Relaxed point defects in Al3N4Si11C10 (P-4m2)

Each is one defect in a periodic cell, named by the atoms that it adds and removes. Nearby atoms may have rearranged, and its site needn't be the most stable one. Unless it was free, the lattice is the bulk crystal's, which may come from another functional.

Cu in place of one Al atom (Al23C80CuN32Si88), relaxed in PBEsol:
224
Lattice="6.1484 6.1484 0 -6.1484 6.1484 0 0 0 30.4205" pbc="T T T"
Al 0.002 0.014 0.003
Al -3.067 3.069 -0.002
Al 0.002 3.06 0.003
Al -3.076 6.163 0.003
Al -0.007 6.154 -0.002
Al 3.081 6.154 -0.002
Al -3.076 9.208 0.003
Al -0.007 9.217 -0.002
N -0.125 1.537 1.008
N -2.949 7.686 1.008
N -3.071 4.605 1.105
N -0.003 4.618 1.105
N 3.077 4.618 1.105
N 0.014 7.686 1.117
N 3.06 7.686 1.117
N -0.003 10.753 1.105
Cu 1.537 1.537 2.123
Al -1.515 1.537 2.168
Al -1.537 4.611 2.176
Al 1.537 4.567 2.178
Al 4.611 4.611 2.176
Al -4.611 4.656 2.178
Al -1.559 7.686 2.168
Al 1.537 7.686 2.186
N -1.531 3.077 3.331
N -1.543 6.145 3.331
N 1.537 6.146 3.326
N 4.617 6.145 3.331
N -1.543 9.226 3.331
N 1.537 9.225 3.326
N 1.537 3.161 3.405
N -4.611 6.062 3.405
Si -3.071 3.08 4.363
Si 0.03 3.075 4.355
Si 3.044 3.075 4.355
Si -6.118 6.148 4.355
Si -3.104 6.148 4.355
Si -0.003 6.142 4.363
Si 3.078 6.142 4.363
Si -0.003 9.229 4.363
C 0.001 1.537 5.391
C -3.064 4.61 5.402
C -0.01 4.612 5.402
C 3.085 4.612 5.402
C -3.075 7.686 5.391
C -0.002 7.686 5.387
C 3.076 7.686 5.387
C -0.01 10.759 5.402
Si -1.532 1.537 6.507
Si 1.537 1.537 6.507
Si -1.537 4.611 6.516
Si 1.537 4.613 6.506
Si 4.611 4.611 6.516
Si -1.542 7.686 6.507
Si 1.537 7.686 6.505
Si 1.537 10.758 6.506
C -1.535 3.071 7.577
C 1.537 3.075 7.574
C -4.611 6.148 7.574
C -1.539 6.151 7.577
C 1.537 6.15 7.573
C 4.613 6.151 7.577
C -1.539 9.22 7.577
C 1.537 9.221 7.573
Si 0.001 0.001 8.681
Si -3.074 3.073 8.68
Si 0.001 3.073 8.681
Si 3.073 3.073 8.681
Si -3.075 6.149 8.681
Si 0 6.15 8.68
Si 3.075 6.15 8.68
Si 0 9.221 8.68
C 0.001 1.537 9.759
C -3.074 4.611 9.757
C 0 4.612 9.757
C 3.074 4.612 9.757
C -3.076 7.686 9.759
C 0 7.686 9.758
C 3.074 7.686 9.758
C 0 10.759 9.757
Si -1.537 1.537 10.856
Si 1.537 1.537 10.858
Si -4.611 4.611 10.855
Si -1.537 4.611 10.855
Si 1.537 4.612 10.855
Si 4.611 4.611 10.855
Si -1.537 7.686 10.856
Si 1.537 7.686 10.856
C -1.537 3.074 11.94
C 1.537 3.075 11.941
C -4.611 6.148 11.941
C -1.537 6.148 11.94
C 1.537 6.148 11.94
C 4.611 6.148 11.94
C -1.537 9.223 11.94
C 1.537 9.223 11.94
Si 0 0 13.034
Si -3.074 3.074 13.034
Si 0 3.075 13.034
Si 3.074 3.075 13.034
Si -3.074 6.148 13.034
Si 0 6.148 13.034
Si 3.074 6.148 13.034
Si 0 9.223 13.034
C 0 1.537 14.122
C -3.074 4.611 14.122
C 0 4.611 14.122
C 3.074 4.611 14.122
C -3.074 7.686 14.122
C 0 7.686 14.122
C 3.074 7.686 14.122
C 0 10.76 14.122
Si -1.537 1.537 15.213
Si 1.537 1.537 15.213
Si -4.611 4.611 15.213
Si -1.537 4.611 15.214
Si 1.537 4.611 15.213
Si 4.611 4.611 15.214
Si -1.537 7.686 15.213
Si 1.537 7.686 15.213
C -1.537 3.074 16.304
C 1.537 3.074 16.304
C -4.611 6.148 16.304
C -1.537 6.149 16.304
C 1.537 6.149 16.304
C 4.611 6.149 16.304
C -1.537 9.223 16.304
C 1.537 9.223 16.304
Si 0 0 17.392
Si -3.074 3.074 17.392
Si 0 3.074 17.392
Si 3.074 3.074 17.392
Si -3.074 6.148 17.392
Si 0 6.148 17.392
Si 3.074 6.148 17.392
Si 0 9.223 17.392
C 0 1.537 18.486
C -3.074 4.611 18.486
C 0 4.611 18.486
C 3.074 4.611 18.486
C -3.074 7.686 18.486
C 0 7.686 18.486
C 3.074 7.686 18.486
C 0 10.76 18.486
Si -1.537 1.537 19.57
Si 1.537 1.537 19.571
Si -4.611 4.611 19.57
Si -1.537 4.611 19.57
Si 1.537 4.611 19.57
Si 4.611 4.611 19.57
Si -1.537 7.686 19.57
Si 1.537 7.686 19.571
C -1.537 3.074 20.668
C 1.537 3.074 20.668
C -4.611 6.148 20.668
C -1.537 6.148 20.668
C 1.537 6.148 20.668
C 4.611 6.148 20.668
C -1.537 9.223 20.668
C 1.537 9.223 20.668
Si 0 0 21.747
Si -3.074 3.074 21.747
Si 0 3.074 21.747
Si 3.074 3.074 21.747
Si -3.074 6.148 21.747
Si 0 6.148 21.747
Si 3.074 6.148 21.747
Si 0 9.223 21.747
C 0 1.537 22.85
C -3.074 4.611 22.851
C 0 4.611 22.851
C 3.074 4.611 22.851
C -3.074 7.686 22.85
C 0 7.686 22.85
C 3.075 7.686 22.85
C 0 10.76 22.851
Si -1.537 1.537 23.913
Si 1.537 1.537 23.912
Si -4.611 4.611 23.913
Si -1.537 4.611 23.914
Si 1.537 4.611 23.913
Si 4.611 4.611 23.914
Si -1.537 7.686 23.913
Si 1.537 7.686 23.912
C -1.537 3.074 25.028
C 1.537 3.073 25.027
C -4.611 6.15 25.027
C -1.537 6.149 25.028
C 1.537 6.149 25.026
C 4.611 6.149 25.028
C -1.537 9.222 25.028
C 1.537 9.222 25.026
Si 0.001 0.002 26.055
Si 0.001 3.073 26.055
Si 3.073 3.073 26.055
Si 0.001 6.149 26.055
Si 3.073 6.149 26.055
Si -3.075 6.15 26.055
Si 0.001 9.222 26.055
Si 3.073 9.222 26.055
N 0.001 1.537 27.091
N -3.078 4.612 27.083
N 0.004 4.61 27.083
N 3.071 4.61 27.083
N -3.075 7.686 27.091
N 0.001 7.686 27.089
N 3.073 7.686 27.089
N 0.004 10.761 27.083
Al -1.538 1.537 28.241
Al 1.537 1.537 28.242
Al -1.537 4.611 28.223
Al 1.537 4.614 28.235
Al 4.611 4.611 28.223
Al -1.537 7.686 28.241
Al 1.537 7.686 28.238
Al 1.537 10.757 28.235
N -1.545 3.086 29.29
N 1.537 3.081 29.297
N -4.611 6.141 29.297
N -1.53 6.136 29.29
N 1.537 6.149 29.311
N 4.604 6.136 29.29
N -1.53 9.235 29.29
N 1.537 9.222 29.311

Cu in place of one Si atom (Al24C80CuN32Si87), relaxed in PBEsol:
224
Lattice="6.1484 6.1484 0 -6.1484 6.1484 0 0 0 30.4205" pbc="T T T"
Al 0.001 0.001 0.001
Al -3.073 6.149 0.001
Al 0.001 6.149 -0.003
Al 3.075 6.149 0.001
N 0.001 1.538 1.103
N -3.066 4.592 1.075
N 0.001 4.607 1.105
N 3.068 4.592 1.075
N -3.066 7.706 1.075
N 0.001 7.691 1.105
N 3.068 7.706 1.075
N 0.001 10.76 1.103
Al -4.607 4.634 2.196
Al -1.546 4.614 2.17
Al 1.548 4.614 2.17
Al 4.609 4.634 2.196
Al -4.607 7.665 2.196
Al -1.546 7.685 2.17
Al 1.548 7.685 2.17
Al 4.609 7.665 2.196
N -4.351 6.149 3.188
N 4.354 6.149 3.188
N -1.547 3.085 3.325
N 1.549 3.085 3.325
N -1.491 6.149 3.327
N 1.494 6.149 3.326
N -1.547 9.214 3.325
N 1.549 9.213 3.325
Cu 0.001 0.001 4.276
Si -3.073 6.149 4.341
Si 3.076 6.149 4.341
Si 0.001 3.045 4.392
Si -3.073 3.075 4.373
Si 3.075 3.075 4.373
Si 0.001 6.149 4.37
Si 0.001 9.254 4.392
C 0.001 1.616 5.446
C -3.066 4.614 5.389
C 0.001 4.622 5.383
C 3.069 4.613 5.389
C -3.066 7.685 5.389
C 0.001 7.676 5.383
C 3.069 7.685 5.389
C 0.001 10.683 5.445
Si -1.504 1.537 6.491
Si 1.507 1.537 6.491
Si -1.536 4.604 6.514
Si 1.538 4.604 6.514
Si -1.536 7.694 6.514
Si 1.538 7.694 6.514
Si -1.504 10.761 6.491
Si 1.507 10.761 6.491
C -1.547 3.075 7.591
C 1.55 3.075 7.591
C -4.608 6.149 7.574
C -1.536 6.149 7.577
C 1.539 6.149 7.577
C 4.61 6.149 7.574
C -1.547 9.223 7.591
C 1.55 9.223 7.591
Si 0.001 0.001 8.672
Si -3.073 3.075 8.691
Si 0.001 3.074 8.679
Si 3.075 3.075 8.691
Si -3.081 6.149 8.679
Si 0.001 6.149 8.683
Si 3.083 6.149 8.679
Si 0.001 9.224 8.679
C 0.001 1.536 9.762
C -3.075 4.616 9.768
C 0.001 4.613 9.763
C 3.078 4.616 9.768
C -3.075 7.683 9.768
C 0.001 7.686 9.763
C 3.078 7.683 9.768
C 0.001 10.762 9.762
Si -1.534 1.536 10.86
Si 1.536 1.536 10.86
Si -4.612 4.614 10.86
Si -1.537 4.613 10.86
Si 1.539 4.613 10.86
Si 4.614 4.614 10.86
Si -1.537 7.685 10.86
Si 1.539 7.685 10.86
C -1.535 3.075 11.945
C 1.538 3.075 11.945
C -4.612 6.149 11.949
C -1.535 6.149 11.947
C 1.538 6.149 11.947
C 4.615 6.149 11.949
C -1.535 9.223 11.945
C 1.538 9.223 11.945
Si 0.001 0.001 13.041
Si -3.073 3.075 13.037
Si 0.001 3.075 13.038
Si 3.075 3.075 13.037
Si -3.074 6.149 13.038
Si 0.001 6.149 13.039
Si 3.076 6.149 13.038
Si 0.001 9.223 13.038
C 0.001 1.538 14.128
C -3.073 4.612 14.127
C 0.001 4.612 14.128
C 3.075 4.612 14.127
C -3.073 7.686 14.127
C 0.001 7.686 14.128
C 3.075 7.686 14.127
C 0.001 10.76 14.128
Si -1.536 1.538 15.217
Si 1.538 1.538 15.217
Si -4.61 4.612 15.217
Si -1.536 4.612 15.217
Si 1.538 4.612 15.217
Si 4.612 4.612 15.217
Si -1.536 7.686 15.217
Si 1.538 7.686 15.217
C -1.536 3.075 16.309
C 1.538 3.075 16.309
C -4.61 6.149 16.308
C -1.536 6.149 16.308
C 1.538 6.149 16.308
C 4.612 6.149 16.308
C -1.536 9.223 16.309
C 1.538 9.223 16.309
Si 0.001 0.001 17.395
Si -3.073 3.075 17.395
Si 0.001 3.075 17.395
Si 3.075 3.075 17.395
Si -3.073 6.149 17.395
Si 0.001 6.149 17.395
Si 3.075 6.149 17.395
Si 0.001 9.223 17.395
C 0.001 1.538 18.489
C -3.073 4.612 18.49
C 0.001 4.612 18.489
C 3.075 4.612 18.49
C -3.073 7.686 18.49
C 0.001 7.686 18.489
C 3.075 7.686 18.49
C 0.001 10.76 18.489
Si -1.536 1.538 19.573
Si 1.538 1.538 19.573
Si -4.61 4.612 19.573
Si -1.536 4.612 19.573
Si 1.538 4.612 19.573
Si 4.612 4.612 19.573
Si -1.536 7.686 19.573
Si 1.538 7.686 19.573
C -1.536 3.075 20.671
C 1.538 3.075 20.671
C -4.61 6.149 20.671
C -1.536 6.149 20.671
C 1.538 6.149 20.671
C 4.612 6.149 20.671
C -1.536 9.223 20.671
C 1.538 9.223 20.671
Si 0.001 0.001 21.748
Si -3.073 3.075 21.748
Si 0.001 3.075 21.748
Si 3.075 3.075 21.748
Si -3.073 6.149 21.748
Si 0.001 6.149 21.748
Si 3.075 6.149 21.748
Si 0.001 9.223 21.748
C 0.001 1.538 22.852
C -3.073 4.612 22.852
C 0.001 4.612 22.852
C 3.075 4.612 22.852
C -3.073 7.686 22.852
C 0.001 7.686 22.852
C 3.075 7.686 22.852
C 0.001 10.76 22.852
Si -1.536 1.538 23.914
Si 1.539 1.538 23.914
Si -4.61 4.612 23.914
Si -1.536 4.612 23.914
Si 1.538 4.612 23.914
Si 4.612 4.612 23.914
Si -1.536 7.686 23.914
Si 1.538 7.686 23.914
C -1.536 3.075 25.029
C 1.538 3.075 25.029
C -4.609 6.149 25.028
C -1.536 6.149 25.028
C 1.538 6.149 25.028
C 4.612 6.149 25.028
C -1.536 9.223 25.029
C 1.538 9.223 25.029
Si 0.001 0.001 26.054
Si -3.073 3.075 26.058
Si 0.001 3.075 26.056
Si 3.075 3.075 26.058
Si -3.073 6.149 26.057
Si 0.001 6.149 26.055
Si 3.075 6.149 26.057
Si 0.001 9.224 26.056
N 0.001 1.535 27.086
N -3.073 4.612 27.09
N 0.001 4.613 27.087
N 3.075 4.612 27.09
N -3.073 7.686 27.09
N 0.001 7.685 27.087
N 3.075 7.686 27.09
N 0.001 10.763 27.086
Al -1.534 1.534 28.229
Al -4.612 4.615 28.229
Al -1.534 4.613 28.23
Al 1.536 4.613 28.23
Al 4.614 4.615 28.229
Al -4.612 7.683 28.229
Al -1.534 7.685 28.23
Al 1.536 7.685 28.23
N -1.529 3.073 29.293
N 1.532 3.073 29.293
N -4.611 6.149 29.305
N -1.534 6.149 29.304
N 1.536 6.149 29.304
N 4.613 6.149 29.305
N -1.529 9.225 29.293
N 1.532 9.225 29.293
Al -3.073 3.075 30.394
Al 0.001 3.068 30.415
Al 3.075 3.075 30.394
Al 0.001 9.23 30.415

Cu in place of one C atom (Al24C79CuN32Si88), relaxed in PBEsol:
224
Lattice="6.1484 6.1484 0 -6.1484 6.1484 0 0 0 30.4205" pbc="T T T"
N -3.074 4.611 1.01
N 3.074 4.611 1.01
N 0 1.537 1.105
N 0 4.62 1.069
N -3.099 7.686 1.092
N 0 7.686 1.087
N 3.099 7.686 1.092
N 0 10.751 1.069
Al -1.563 4.661 2.109
Al 1.563 4.661 2.109
Al -1.555 7.686 2.148
Al 1.555 7.686 2.148
Al -1.563 10.71 2.109
Al 1.563 10.71 2.109
Al -1.509 1.537 2.24
Al 1.509 1.537 2.24
N -1.656 3.176 3.224
N 1.656 3.176 3.224
N -4.493 6.047 3.224
N 4.493 6.047 3.224
N -1.526 6.165 3.306
N 1.526 6.165 3.306
N -1.526 9.206 3.306
N 1.526 9.206 3.306
Si 0 3.23 4.236
Si 0 12.141 4.236
Si -3.072 3.077 4.357
Si 3.072 3.077 4.357
Si -3.076 6.146 4.357
Si 3.076 6.146 4.357
Si 0 6.181 4.354
Si 0 9.19 4.354
Cu 0 1.537 5.323
C -3.074 4.611 5.393
C 3.074 4.611 5.393
C 0 4.703 5.38
C -2.997 7.686 5.382
C 0 7.686 5.388
C 2.997 7.686 5.382
C 0 10.668 5.38
Si -4.621 4.623 6.515
Si -1.528 4.6 6.515
Si 1.528 4.6 6.515
Si 4.621 4.623 6.515
Si -1.517 7.686 6.517
Si 1.517 7.686 6.517
Si -4.49 7.686 6.589
Si 4.49 7.686 6.589
C -1.575 3.105 7.637
C 1.575 3.105 7.637
C -4.574 6.117 7.637
C -1.534 6.145 7.588
C 1.534 6.145 7.588
C 4.574 6.117 7.637
C -1.534 9.226 7.588
C 1.534 9.226 7.588
Si -3.089 3.09 8.721
Si 0 3.076 8.687
Si 3.089 3.09 8.721
Si -3.06 6.133 8.721
Si 0 6.143 8.695
Si 3.06 6.133 8.721
Si 0 9.228 8.695
Si 0 12.295 8.687
C 0 1.537 9.771
C -3.074 4.611 9.816
C 0 4.611 9.782
C 3.074 4.611 9.816
C -3.068 7.686 9.784
C 0 7.686 9.774
C 3.068 7.686 9.784
C 0 10.76 9.782
Si -1.536 1.537 10.872
Si 1.536 1.537 10.872
Si -4.616 4.616 10.885
Si -1.533 4.606 10.885
Si 1.533 4.606 10.885
Si 4.616 4.616 10.885
Si -1.534 7.686 10.878
Si 1.534 7.686 10.878
C -1.533 3.069 11.967
C 1.533 3.069 11.967
C -1.534 6.149 11.965
C 1.534 6.149 11.965
C -4.616 6.154 11.967
C 4.616 6.154 11.967
C -1.534 9.222 11.965
C 1.534 9.222 11.965
Si 0 0.005 13.058
Si -3.074 3.073 13.052
Si 0 3.07 13.058
Si 3.074 3.073 13.052
Si -3.075 6.15 13.052
Si 0 6.149 13.056
Si 3.075 6.15 13.052
Si 0 9.222 13.056
C 0 1.537 14.149
C -3.074 4.611 14.139
C 0 4.611 14.142
C 3.074 4.611 14.139
C -3.074 7.686 14.142
C 0 7.686 14.145
C 3.074 7.686 14.142
C 0 10.761 14.142
Si -1.538 1.537 15.23
Si 1.538 1.537 15.23
Si -4.611 4.611 15.228
Si -1.538 4.611 15.228
Si 1.538 4.611 15.228
Si 4.611 4.611 15.228
Si -1.538 7.686 15.229
Si 1.538 7.686 15.229
C -1.538 3.075 16.319
C 1.538 3.075 16.319
C -4.611 6.148 16.319
C -1.537 6.148 16.319
C 1.537 6.148 16.319
C 4.611 6.148 16.319
C -1.537 9.223 16.319
C 1.537 9.223 16.319
Si 0 0 17.402
Si -3.074 3.075 17.403
Si 0 3.075 17.402
Si 3.074 3.075 17.403
Si -3.074 6.148 17.403
Si 0 6.148 17.402
Si 3.074 6.148 17.403
Si 0 9.223 17.402
C 0 1.537 18.495
C -3.074 4.611 18.496
C 0 4.611 18.495
C 3.074 4.611 18.496
C -3.074 7.686 18.495
C 0 7.686 18.495
C 3.074 7.686 18.495
C 0 10.76 18.495
Si -1.537 1.537 19.576
Si 1.537 1.537 19.576
Si -4.611 4.611 19.576
Si -1.537 4.611 19.576
Si 1.537 4.611 19.576
Si 4.611 4.611 19.576
Si -1.537 7.686 19.576
Si 1.537 7.686 19.576
C -1.537 3.074 20.672
C 1.537 3.074 20.672
C -4.612 6.149 20.672
C -1.537 6.149 20.672
C 1.537 6.149 20.672
C 4.612 6.149 20.672
C -1.537 9.222 20.672
C 1.537 9.222 20.672
Si 0 0 21.747
Si -3.074 3.074 21.747
Si 0 3.074 21.747
Si 3.074 3.074 21.747
Si -3.074 6.149 21.747
Si 0 6.149 21.747
Si 3.074 6.149 21.747
Si 0 9.222 21.747
C 0 1.537 22.85
C -3.074 4.611 22.848
C 0 4.611 22.849
C 3.074 4.611 22.848
C -3.074 7.686 22.849
C 0 7.686 22.85
C 3.074 7.686 22.849
C 0 10.76 22.849
Si -1.537 1.537 23.909
Si 1.537 1.537 23.909
Si -4.611 4.611 23.908
Si -1.538 4.612 23.908
Si 1.538 4.612 23.908
Si 4.611 4.611 23.908
Si -1.537 7.686 23.909
Si 1.537 7.686 23.909
C -1.538 3.075 25.021
C 1.538 3.075 25.021
C -4.611 6.147 25.021
C -1.537 6.148 25.021
C 1.537 6.148 25.021
C 4.611 6.147 25.021
C -1.537 9.223 25.021
C 1.537 9.223 25.021
Si 0 -0.001 26.045
Si -3.074 3.076 26.048
Si 0 3.075 26.045
Si 3.074 3.076 26.048
Si -3.074 6.146 26.048
Si 0 6.148 26.047
Si 3.074 6.146 26.048
Si 0 9.223 26.047
N 0 1.537 27.069
N -3.074 4.611 27.082
N 0 4.612 27.076
N 3.074 4.611 27.082
N -3.077 7.686 27.073
N 0 7.686 27.074
N 3.077 7.686 27.073
N 0 10.759 27.076
Al -1.532 1.537 28.209
Al 1.532 1.537 28.209
Al -1.534 4.612 28.22
Al 1.534 4.612 28.22
Al -1.54 7.686 28.207
Al 1.54 7.686 28.207
Al -1.534 10.759 28.22
Al 1.534 10.759 28.22
N -1.527 3.069 29.28
N 1.527 3.069 29.28
N -4.622 6.154 29.28
N -1.539 6.155 29.282
N 1.539 6.155 29.282
N 4.622 6.154 29.28
N -1.539 9.216 29.282
N 1.539 9.216 29.282
Al 0 0.008 30.406
Al 0 3.066 30.406
Al -3.087 6.167 30.383
Al 0 6.154 30.386
Al 3.087 6.167 30.383
Al -3.087 9.204 30.383
Al 0 9.217 30.386
Al 3.087 9.204 30.383

Cu in place of one N atom (Al24C80CuN31Si88), relaxed in PBEsol:
224
Lattice="6.1484 6.1484 0 -6.1484 6.1484 0 0 0 30.4205" pbc="T T T"
Al -3.078 3.087 0.042
Al 0.016 3.074 0.024
Al 0.029 6.144 0.024
Al 3.07 6.138 0.042
Al -6.133 6.151 0.024
Al 0.029 9.229 0.024
Al -2.99 6.115 0.106
Al -2.99 9.258 0.106
N 0.025 7.686 1.14
N 3.086 7.686 1.143
N 0.016 1.538 1.155
N -3.037 4.586 1.205
N 0.02 4.617 1.152
N 3.112 4.638 1.205
N -3.034 7.686 1.175
N 0.02 10.756 1.152
Al -1.524 1.538 2.213
Al -4.597 4.61 2.224
Al -1.496 4.602 2.24
Al 1.551 4.614 2.224
Al -4.59 7.686 2.216
Al -1.499 7.686 2.231
Al 1.557 7.686 2.216
Al -1.496 10.77 2.24
N -1.515 3.065 3.369
N 1.555 3.074 3.361
N -1.513 6.149 3.369
N -4.594 6.151 3.361
N 1.552 6.153 3.364
N 4.633 6.159 3.369
N -1.513 9.224 3.369
N 1.552 9.22 3.364
Si -3.058 3.07 4.39
Si 0.02 3.073 4.393
Si 0.019 6.147 4.396
Si -6.129 6.151 4.393
Si -3.057 6.152 4.389
Si 3.09 6.154 4.39
Si -3.057 9.22 4.389
Si 0.019 9.226 4.396
C 0.017 1.538 5.418
C -3.06 4.612 5.411
C 0.015 4.61 5.418
C 3.088 4.613 5.411
C -3.06 7.686 5.417
C 0.015 7.686 5.417
C 3.087 7.686 5.419
C 0.015 10.763 5.418
Si -1.524 1.538 6.526
Si -4.598 4.613 6.525
Si -1.525 4.612 6.524
Si 1.551 4.611 6.525
Si -4.597 7.686 6.527
Si -1.525 7.686 6.526
Si 1.55 7.686 6.528
Si -1.525 10.761 6.524
C -1.528 3.075 7.585
C 1.547 3.075 7.585
C -4.601 6.149 7.585
C -1.528 6.149 7.584
C 1.547 6.148 7.585
C 4.62 6.149 7.585
C -1.528 9.224 7.584
C 1.547 9.224 7.585
Si -3.066 3.075 8.685
Si 0.008 3.075 8.684
Si -6.141 6.149 8.684
Si -3.066 6.149 8.685
Si 0.008 6.148 8.684
Si 3.082 6.149 8.685
Si -3.066 9.223 8.685
Si 0.008 9.224 8.684
C 0.004 1.538 9.758
C -3.07 4.612 9.759
C 0.004 4.612 9.759
C 3.079 4.612 9.759
C -3.07 7.686 9.759
C 0.004 7.686 9.758
C 3.078 7.686 9.759
C 0.004 10.76 9.759
Si -1.534 1.538 10.852
Si -4.609 4.612 10.853
Si -1.534 4.612 10.853
Si 1.54 4.612 10.853
Si -4.609 7.686 10.852
Si -1.534 7.686 10.852
Si 1.54 7.686 10.852
Si -1.534 10.76 10.853
C -1.538 3.075 11.933
C 1.536 3.075 11.932
C -4.612 6.149 11.932
C -1.538 6.149 11.933
C 1.536 6.149 11.932
C 4.611 6.149 11.933
C -1.538 9.223 11.933
C 1.536 9.223 11.932
Si -0.002 3.075 13.023
Si 3.072 3.075 13.022
Si -3.076 6.149 13.022
Si -0.002 6.149 13.023
Si 3.072 6.149 13.022
Si 6.146 6.149 13.023
Si -0.002 9.223 13.023
Si 3.072 9.223 13.022
C -0.005 1.538 14.107
C -3.08 4.612 14.105
C -0.005 4.612 14.106
C 3.069 4.612 14.105
C -3.08 7.686 14.106
C -0.005 7.686 14.107
C 3.069 7.686 14.106
C -0.005 10.76 14.106
Si 1.531 1.538 15.194
Si -1.544 4.612 15.193
Si 1.531 4.612 15.193
Si 4.604 4.611 15.193
Si -1.544 7.686 15.194
Si 1.531 7.686 15.194
Si 4.604 7.686 15.194
Si 1.531 10.76 15.193
C -1.548 3.076 16.279
C 1.528 3.076 16.28
C -4.621 6.148 16.28
C -1.548 6.149 16.28
C 1.528 6.149 16.28
C 4.6 6.148 16.279
C -1.548 9.224 16.28
C 1.528 9.224 16.28
Si -0.012 3.077 17.362
Si 3.063 3.075 17.366
Si -3.086 6.148 17.366
Si -0.011 6.149 17.364
Si 3.063 6.148 17.366
Si 6.136 6.147 17.362
Si -0.011 9.223 17.364
Si 3.063 9.224 17.366
C -0.016 1.538 18.445
C -3.089 4.612 18.458
C -0.015 4.613 18.454
C 3.06 4.612 18.458
C -3.091 7.686 18.454
C -0.015 7.686 18.451
C 3.061 7.686 18.454
C -0.015 10.759 18.454
Si 1.513 1.538 19.529
Si -1.551 4.613 19.539
Si 1.519 4.612 19.538
Si 4.598 4.611 19.539
Si -1.553 7.686 19.532
Si 1.521 7.686 19.532
Si 4.601 7.686 19.532
Si 1.519 10.76 19.538
C -1.548 3.071 20.628
C 1.507 3.069 20.624
C -4.641 6.155 20.624
C -1.557 6.154 20.63
C 1.519 6.154 20.628
C 4.6 6.153 20.628
C -1.557 9.218 20.63
C 1.519 9.219 20.628
Si -0.02 3.074 21.719
Si 3.041 3.064 21.694
Si 6.128 6.149 21.719
Si -3.107 6.16 21.694
Si -0.019 6.155 21.706
Si 3.062 6.154 21.698
Si -0.019 9.217 21.706
Si 3.062 9.218 21.698
C -0.023 1.538 22.832
C -3.104 4.619 22.763
C -0.023 4.625 22.809
C 3.044 4.604 22.763
C -3.114 7.686 22.812
C -0.022 7.686 22.822
C 3.067 7.686 22.81
C -0.023 10.747 22.809
Si -1.589 4.649 23.843
Si 4.56 4.574 23.843
Si 1.502 1.538 23.917
Si 1.532 4.631 23.859
Si -1.58 7.686 23.878
Si 1.534 7.686 23.876
Si 4.597 7.686 23.914
Si 1.532 10.741 23.859
C -1.611 3.153 24.935
C 4.537 6.071 24.935
C 1.537 3.128 24.971
C -4.611 6.095 24.971
C -1.577 6.167 25.006
C 1.527 6.163 25.004
C -1.577 9.205 25.006
C 1.527 9.209 25.004
Si -0.071 3.326 25.976
Si -0.021 6.211 26.018
Si 3.073 6.153 26.04
Si -0.021 9.161 26.018
Si 3.073 9.219 26.04
Si -0.071 12.046 25.976
Si 3.03 3.064 26.058
Si -3.118 6.16 26.058
Cu 0.258 1.537 26.96
N -3.087 4.612 27.096
N 3.061 4.612 27.096
N -0.024 4.802 27.095
N -3.066 7.686 27.125
N 0.007 7.686 27.086
N 3.099 7.686 27.094
N -0.023 10.57 27.095
Al -1.438 1.538 28.321
Al -4.633 4.645 28.253
Al -1.537 4.612 28.256
Al 1.515 4.579 28.253
Al 4.612 4.613 28.256
Al -1.521 7.686 28.269
Al 1.563 7.686 28.25
Al -4.506 7.686 28.576
N 1.553 6.15 29.322
N -1.511 6.151 29.345
N -1.511 9.222 29.345
N 1.553 9.223 29.322
N -1.556 3.118 29.381
N 4.592 6.106 29.381
N 1.639 3.175 29.49
N -4.509 6.048 29.49
